Relaxed surfaces of Co2CuTe (P4mm)

Miller indices refer to the conventional cell with roughly a = 3.6 Å, c = 10.3 Å. A slab's termination, or an adsorbate's site, needn't be the most stable one. Unless it was free, the lattice is the bulk crystal's, which may come from another functional.

A (001) slab (8 Co, 4 Cu and 4 Te atoms), relaxed in r2SCAN with the first 6 atoms held:
16
Lattice="3.6501 0 0 0 3.6501 0 0 0 31.472" pbc="T T F"
Co 1.825 0 12.279
Co 0 1.825 12.279
Te 0 0 14.125
Te 1.825 1.825 17.347
Cu 1.825 0 19.174
Cu 0 1.825 19.174
Te 1.825 1.825 7.114
Cu 1.825 0 8.943
Cu 0 1.825 8.943
Co 0 0 10.74
Co 1.825 1.825 10.689
Co 1.825 1.825 20.915
Co 0 0 20.966
Co 1.825 0 22.499
Co 0 1.825 22.499
Te 0 0 24.349

A (001) slab (8 Co, 4 Cu and 4 Te atoms), relaxed in RPBE with the first 8 atoms held:
16
Lattice="3.6501 0 0 0 3.6501 0 0 0 31.6224" pbc="T T F"
Co 1.825 1.825 10.844
Co 0 0 10.886
Co 1.825 0 12.45
Co 0 1.825 12.45
Te 0 0 14.275
Te 1.825 1.825 17.347
Cu 1.825 0 19.244
Cu 0 1.825 19.244
Te 1.825 1.825 7.097
Cu 1.825 0 9.011
Cu 0 1.825 9.011
Co 0 0 21.118
Co 1.825 1.825 21.074
Co 1.825 0 22.69
Co 0 1.825 22.69
Te 0 0 24.527

A (001) slab (8 Co, 4 Cu and 4 Te atoms, net moment 0.1 μB), relaxed in RPBE with the first 8 atoms held:
16
Lattice="3.6501 0 0 0 3.6501 0 0 0 31.6224" pbc="T T F"
Te 1.825 1.825 5.847
Cu 1.825 0 7.761
Cu 0 1.825 7.761
Co 0 0 9.636
Co 1.825 1.825 9.594
Co 1.825 0 11.2
Co 0 1.825 11.2
Te 0 0 13.025
Te 1.825 1.825 18.824
Cu 1.825 0 20.74
Cu 0 1.825 20.74
Co 0 0 22.622
Co 1.825 1.825 22.57
Co 1.825 0 24.194
Co 0 1.825 24.194
Te 0 0 26.037

A (001) slab with H added as an adsorbate (32 Co, 16 Cu, 1 H and 16 Te atoms, net moment 0.5 μB), relaxed in RPBE with the first 32 atoms held:
65
Lattice="7.3001 0 0 0 7.3001 0 0 0 31.6224" pbc="T T F"
Te 1.825 1.825 5.847
Te 5.475 1.825 5.847
Te 1.825 5.475 5.847
Te 5.475 5.475 5.847
Cu 1.825 0 7.761
Cu 5.475 0 7.761
Cu 0 1.825 7.761
Cu 3.65 1.825 7.761
Cu 1.825 3.65 7.761
Cu 5.475 3.65 7.761
Cu 0 5.475 7.761
Cu 3.65 5.475 7.761
Co 0 0 9.636
Co 3.65 0 9.636
Co 1.825 1.825 9.594
Co 5.475 1.825 9.594
Co 0 3.65 9.636
Co 3.65 3.65 9.636
Co 1.825 5.475 9.594
Co 5.475 5.475 9.594
Co 1.825 0 11.2
Co 5.475 0 11.2
Co 0 1.825 11.2
Co 3.65 1.825 11.2
Co 1.825 3.65 11.2
Co 5.475 3.65 11.2
Co 0 5.475 11.2
Co 3.65 5.475 11.2
Te 0 0 13.025
Te 3.65 0 13.025
Te 0 3.65 13.025
Te 3.65 3.65 13.025
Te 1.909 1.798 18.483
Te 5.559 1.797 18.481
Te 1.909 5.448 18.481
Te 5.559 5.448 18.485
Cu 0.082 1.798 20.39
Cu 3.737 1.798 20.39
Cu 1.91 3.625 20.39
Cu 5.56 3.623 20.4
Cu 0.084 5.448 20.4
Cu 3.735 5.448 20.4
Cu 1.91 7.27 20.39
Cu 5.56 7.272 20.4
Co 1.91 1.797 22.186
Co 5.56 1.797 22.228
Co 1.91 5.447 22.228
Co 5.56 5.448 22.232
Co 0.088 3.62 22.281
Co 3.732 3.62 22.281
Co 0.088 7.275 22.281
Co 3.732 7.275 22.281
Co 5.56 3.618 23.843
Co 0.089 5.448 23.843
Co 3.731 5.448 23.843
Co 5.56 7.277 23.843
Co 0.079 1.797 23.875
Co 3.74 1.798 23.875
Co 1.91 3.628 23.875
Co 1.91 7.267 23.875
H 1.91 1.797 23.992
Te 0.06 3.647 25.697
Te 3.76 3.647 25.697
Te 0.06 7.248 25.697
Te 3.76 7.248 25.697

A (001) slab (32 Co, 16 Cu and 16 Te atoms, net moment 0.4 μB), relaxed in RPBE with the first 32 atoms held:
64
Lattice="7.3001 0 0 0 7.3001 0 0 0 31.6224" pbc="T T F"
Te 1.825 1.825 5.847
Te 5.475 1.825 5.847
Te 1.825 5.475 5.847
Te 5.475 5.475 5.847
Cu 1.825 0 7.761
Cu 5.475 0 7.761
Cu 0 1.825 7.761
Cu 3.65 1.825 7.761
Cu 1.825 3.65 7.761
Cu 5.475 3.65 7.761
Cu 0 5.475 7.761
Cu 3.65 5.475 7.761
Co 0 0 9.636
Co 3.65 0 9.636
Co 1.825 1.825 9.594
Co 5.475 1.825 9.594
Co 0 3.65 9.636
Co 3.65 3.65 9.636
Co 1.825 5.475 9.594
Co 5.475 5.475 9.594
Co 1.825 0 11.2
Co 5.475 0 11.2
Co 0 1.825 11.2
Co 3.65 1.825 11.2
Co 1.825 3.65 11.2
Co 5.475 3.65 11.2
Co 0 5.475 11.2
Co 3.65 5.475 11.2
Te 0 0 13.025
Te 3.65 0 13.025
Te 0 3.65 13.025
Te 3.65 3.65 13.025
Te 1.911 1.796 18.579
Te 5.561 1.796 18.578
Te 1.911 5.446 18.579
Te 5.562 5.446 18.58
Cu 0.086 1.799 20.494
Cu 3.736 1.792 20.494
Cu 1.915 3.621 20.494
Cu 5.558 3.621 20.494
Cu 0.086 5.443 20.495
Cu 3.736 5.449 20.494
Cu 1.908 7.271 20.494
Cu 5.565 7.271 20.494
Co 1.911 1.796 22.322
Co 5.561 1.796 22.323
Co 1.911 5.446 22.323
Co 5.562 5.446 22.325
Co 0.088 3.619 22.376
Co 3.735 3.619 22.376
Co 0.088 7.272 22.376
Co 3.735 7.272 22.376
Co 0.087 1.796 23.946
Co 3.736 1.796 23.946
Co 1.911 3.62 23.946
Co 5.561 3.62 23.944
Co 0.087 5.446 23.944
Co 3.736 5.446 23.944
Co 1.911 7.271 23.946
Co 5.561 7.272 23.944
Te 0.087 3.62 25.787
Te 3.736 3.62 25.787
Te 0.087 7.271 25.787
Te 3.736 7.271 25.787

A (001) slab with CO added as an adsorbate (1 C, 32 Co, 16 Cu, 1 O and 16 Te atoms, net moment 0.2 μB), relaxed in RPBE with the first 32 atoms held:
66
Lattice="7.3001 0 0 0 7.3001 0 0 0 31.6224" pbc="T T F"
Te 0 0 5.846
Te 3.65 0 5.846
Te 0 3.65 5.846
Te 3.65 3.65 5.846
Co 1.825 0 7.683
Co 5.475 0 7.683
Co 0 1.825 7.683
Co 3.65 1.825 7.683
Co 1.825 3.65 7.683
Co 5.475 3.65 7.683
Co 0 5.475 7.683
Co 3.65 5.475 7.683
Co 0 0 9.254
Co 3.65 0 9.254
Co 1.825 1.825 9.298
Co 5.475 1.825 9.298
Co 0 3.65 9.254
Co 3.65 3.65 9.254
Co 1.825 5.475 9.298
Co 5.475 5.475 9.298
Cu 1.825 0 11.128
Cu 5.475 0 11.128
Cu 0 1.825 11.128
Cu 3.65 1.825 11.128
Cu 1.825 3.65 11.128
Cu 5.475 3.65 11.128
Cu 0 5.475 11.128
Cu 3.65 5.475 11.128
Te 1.825 1.825 13.025
Te 5.475 1.825 13.025
Te 1.825 5.475 13.025
Te 5.475 5.475 13.025
Te 0.001 0.001 17.594
Te 3.65 0.001 17.594
Te 0.001 3.65 17.594
Te 3.65 3.65 17.594
Co 1.825 0.001 19.437
Co 5.475 0 19.435
Co 0.001 1.825 19.437
Co 3.65 1.825 19.437
Co 1.825 3.65 19.437
Co 5.475 3.65 19.435
Co 0 5.475 19.435
Co 3.65 5.475 19.435
Co 3.652 3.652 21.005
Co 7.298 3.652 21.005
Co 3.652 7.298 21.005
Co 7.298 7.298 21.005
Co 1.825 1.825 21.058
Co 5.475 1.825 21.056
Co 1.825 5.475 21.056
Co 5.475 5.475 21.059
Cu 5.475 -0.001 22.891
Cu 3.654 1.825 22.883
Cu 7.297 1.825 22.883
Cu 1.825 3.654 22.883
Cu 5.475 3.651 22.891
Cu -0.001 5.475 22.891
Cu 3.651 5.475 22.891
Cu 1.825 7.297 22.883
Te 1.825 1.825 24.786
Te 5.475 1.825 24.805
Te 1.825 5.475 24.805
Te 5.475 5.475 24.807
C 1.825 1.825 28.983
O 1.825 1.825 30.123

A (001) slab with CO added as an adsorbate (1 C, 32 Co, 16 Cu, 1 O and 16 Te atoms, net moment 0.4 μB), relaxed in RPBE with the first 32 atoms held:
66
Lattice="7.3001 0 0 0 7.3001 0 0 0 31.6224" pbc="T T F"
Te 1.825 1.825 5.847
Te 5.475 1.825 5.847
Te 1.825 5.475 5.847
Te 5.475 5.475 5.847
Cu 1.825 0 7.761
Cu 5.475 0 7.761
Cu 0 1.825 7.761
Cu 3.65 1.825 7.761
Cu 1.825 3.65 7.761
Cu 5.475 3.65 7.761
Cu 0 5.475 7.761
Cu 3.65 5.475 7.761
Co 0 0 9.636
Co 3.65 0 9.636
Co 1.825 1.825 9.594
Co 5.475 1.825 9.594
Co 0 3.65 9.636
Co 3.65 3.65 9.636
Co 1.825 5.475 9.594
Co 5.475 5.475 9.594
Co 1.825 0 11.2
Co 5.475 0 11.2
Co 0 1.825 11.2
Co 3.65 1.825 11.2
Co 1.825 3.65 11.2
Co 5.475 3.65 11.2
Co 0 5.475 11.2
Co 3.65 5.475 11.2
Te 0 0 13.025
Te 3.65 0 13.025
Te 0 3.65 13.025
Te 3.65 3.65 13.025
Te 1.8 1.805 18.197
Te 5.45 1.805 18.197
Te 1.8 5.455 18.197
Te 5.45 5.455 18.197
Cu 3.625 1.804 20.11
Cu 7.275 1.806 20.11
Cu 1.801 3.63 20.11
Cu 5.449 3.63 20.11
Cu 3.625 5.456 20.11
Cu 7.275 5.454 20.11
Cu 1.799 7.28 20.11
Cu 5.451 7.28 20.11
Co 1.8 1.805 21.938
Co 5.45 1.805 21.938
Co 1.8 5.455 21.938
Co 5.45 5.455 21.938
Co 3.625 3.63 21.991
Co 7.275 3.63 21.99
Co 3.625 7.28 21.99
Co 7.275 7.28 21.991
Co 3.625 1.805 23.559
Co 7.275 1.805 23.559
Co 1.8 3.63 23.559
Co 5.45 3.63 23.559
Co 3.625 5.455 23.559
Co 7.275 5.454 23.558
Co 1.8 7.28 23.559
Co 5.449 7.28 23.558
Te 3.625 3.63 25.4
Te 7.275 3.63 25.4
Te 3.625 7.28 25.4
Te 7.274 7.279 25.397
C 0.761 0.686 29.663
O 0.151 1.647 29.724

A (001) slab (32 Co, 16 Cu and 16 Te atoms, net moment 0.4 μB), relaxed in RPBE with the first 32 atoms held:
64
Lattice="7.3001 0 0 0 7.3001 0 0 0 31.6224" pbc="T T F"
Te 1.825 1.825 5.847
Te 5.475 1.825 5.847
Te 1.825 5.475 5.847
Te 5.475 5.475 5.847
Cu 1.825 0 7.761
Cu 5.475 0 7.761
Cu 0 1.825 7.761
Cu 3.65 1.825 7.761
Cu 1.825 3.65 7.761
Cu 5.475 3.65 7.761
Cu 0 5.475 7.761
Cu 3.65 5.475 7.761
Co 0 0 9.636
Co 3.65 0 9.636
Co 1.825 1.825 9.594
Co 5.475 1.825 9.594
Co 0 3.65 9.636
Co 3.65 3.65 9.636
Co 1.825 5.475 9.594
Co 5.475 5.475 9.594
Co 1.825 0 11.2
Co 5.475 0 11.2
Co 0 1.825 11.2
Co 3.65 1.825 11.2
Co 1.825 3.65 11.2
Co 5.475 3.65 11.2
Co 0 5.475 11.2
Co 3.65 5.475 11.2
Te 0 0 13.025
Te 3.65 0 13.025
Te 0 3.65 13.025
Te 3.65 3.65 13.025
Te 1.8 1.805 18.197
Te 5.45 1.805 18.197
Te 1.8 5.455 18.197
Te 5.45 5.455 18.197
Cu 3.625 1.804 20.11
Cu 7.275 1.806 20.11
Cu 1.801 3.63 20.11
Cu 5.449 3.63 20.11
Cu 3.625 5.456 20.11
Cu 7.275 5.454 20.11
Cu 1.799 7.28 20.11
Cu 5.451 7.28 20.11
Co 1.8 1.805 21.938
Co 5.45 1.805 21.938
Co 1.8 5.455 21.938
Co 5.45 5.455 21.938
Co 3.625 3.63 21.991
Co 7.275 3.63 21.99
Co 3.625 7.28 21.99
Co 7.275 7.28 21.991
Co 3.625 1.805 23.559
Co 7.275 1.805 23.559
Co 1.8 3.63 23.559
Co 5.45 3.63 23.559
Co 3.625 5.455 23.559
Co 7.275 5.454 23.558
Co 1.8 7.28 23.559
Co 5.449 7.28 23.558
Te 3.625 3.63 25.4
Te 7.275 3.63 25.4
Te 3.625 7.28 25.4
Te 7.274 7.279 25.397
